Relaxed surfaces of MgGaF5 (C2/c)

Miller indices refer to the conventional cell with roughly a = 8.3 Å, b = 6.2 Å, c = 7.2 Å, beta = 116.0°. A slab's termination, or an adsorbate's site, needn't be the most stable one. Unless it was free, the lattice is the bulk crystal's, which may come from another functional.

A (11-2) slab with CO added as an adsorbate (1 C, 30 F, 6 Ga, 6 Mg and 1 O atoms), relaxed in r2SCAN with the first 26 atoms held:
44
Lattice="5.1504 0 0 0.6116 10.2469 0 0 0 23.1255" pbc="T T F"
F 3.619 1.57 5.966
F 1.536 3.944 6.051
F 1.484 9.08 6.668
F 4.033 9.177 6.926
F 1.107 1.565 7.012
Ga 2.567 2.702 6.998
F 1.61 6.505 6.977
Mg 4.74 0.396 7.133
F 3.96 3.944 7.173
Ga 2.768 7.906 7.221
Mg 0.368 5.028 7.317
F 4.112 6.645 7.591
F 3.383 1.666 8.446
F 1.556 3.797 8.461
F 0.123 0.054 9.031
F 2.579 8.098 9.1
F 5.041 5.238 9.713
F 5.24 8.057 10.12
Mg 3.849 6.745 10.221
Ga 1.225 4.073 10.313
F 2.394 5.503 10.264
Ga 1.531 9.196 10.313
Mg 3.752 1.4 10.405
F 5.208 2.642 10.362
F 2.361 0.088 10.505
F 2.56 2.907 10.912
F 5.021 0.06 11.528
F 2.394 8.065 11.525
F 0.905 4.359 12.159
F 4.231 6.45 12.185
F 3.527 1.523 12.992
Mg 2.138 3.109 13.208
Ga 4.858 0.247 13.44
Mg 2.908 7.716 13.421
F 0.924 1.642 13.535
F 3.67 4.198 13.485
Ga 5.074 5.43 13.632
F 1.384 6.564 13.605
F 4.224 9.151 13.559
F 1.638 9.29 13.922
F 0.959 4.172 14.561
F 4.031 6.575 14.664
C 4.446 0.641 15.647
O 4.241 0.808 16.735

A (11-2) slab with CO added as an adsorbate (1 C, 30 F, 6 Ga, 6 Mg and 1 O atoms), relaxed in r2SCAN with the first 26 atoms held:
44
Lattice="5.1504 0 0 0.6116 10.2469 0 0 0 23.1255" pbc="T T F"
F 3.619 1.57 5.966
F 1.536 3.944 6.051
F 1.484 9.08 6.668
F 4.033 9.177 6.926
F 1.107 1.565 7.012
Ga 2.567 2.702 6.998
F 1.61 6.505 6.977
Mg 4.74 0.396 7.133
F 3.96 3.944 7.173
Ga 2.768 7.906 7.221
Mg 0.368 5.028 7.317
F 4.112 6.645 7.591
F 3.383 1.666 8.446
F 1.556 3.797 8.461
F 0.123 0.054 9.031
F 2.579 8.098 9.1
F 5.041 5.238 9.713
F 5.24 8.057 10.12
Mg 3.849 6.745 10.221
Ga 1.225 4.073 10.313
F 2.394 5.503 10.264
Ga 1.531 9.196 10.313
Mg 3.752 1.4 10.405
F 5.208 2.642 10.362
F 2.361 0.088 10.505
F 2.56 2.907 10.912
F 4.992 0.069 11.518
F 2.381 8.099 11.552
F 0.9 4.336 12.193
F 4.239 6.527 12.168
F 3.45 1.485 13.011
Ga 4.807 0.242 13.391
Mg 2.085 3.101 13.447
F 3.609 4.257 13.372
Mg 2.87 7.752 13.463
Ga 5.031 5.461 13.584
F 1.355 6.584 13.598
F 0.77 1.652 13.742
F 4.171 9.224 13.763
F 1.577 9.312 13.884
F 0.832 4.237 14.626
F 3.981 6.578 14.645
C 2.931 2.766 15.74
O 3.312 2.803 16.794

A (11-2) slab (30 F, 6 Ga and 6 Mg atoms), relaxed in r2SCAN with the first 26 atoms held:
42
Lattice="5.1504 0 0 0.6116 10.2469 0 0 0 23.1255" pbc="T T F"
F 3.619 1.57 5.966
F 1.536 3.944 6.051
F 1.484 9.08 6.668
F 4.033 9.177 6.926
F 1.107 1.565 7.012
Ga 2.567 2.702 6.998
F 1.61 6.505 6.977
Mg 4.74 0.396 7.133
F 3.96 3.944 7.173
Ga 2.768 7.906 7.221
Mg 0.368 5.028 7.317
F 4.112 6.645 7.591
F 3.383 1.666 8.446
F 1.556 3.797 8.461
F 0.123 0.054 9.031
F 2.579 8.098 9.1
F 5.041 5.238 9.713
F 5.24 8.057 10.12
Mg 3.849 6.745 10.221
Ga 1.225 4.073 10.313
F 2.394 5.503 10.264
Ga 1.531 9.196 10.313
Mg 3.752 1.4 10.405
F 5.208 2.642 10.362
F 2.361 0.088 10.505
F 2.56 2.907 10.912
F 4.989 0.076 11.516
F 2.39 8.098 11.55
F 0.896 4.35 12.165
F 4.231 6.479 12.177
F 3.48 1.515 13.062
Mg 2.095 3.123 13.316
Ga 4.832 0.255 13.399
F 3.65 4.213 13.463
Mg 2.885 7.752 13.47
Ga 5.052 5.45 13.625
F 1.363 6.588 13.589
F 0.835 1.656 13.655
F 4.19 9.225 13.712
F 1.593 9.32 13.9
F 0.935 4.215 14.579
F 4.005 6.589 14.654
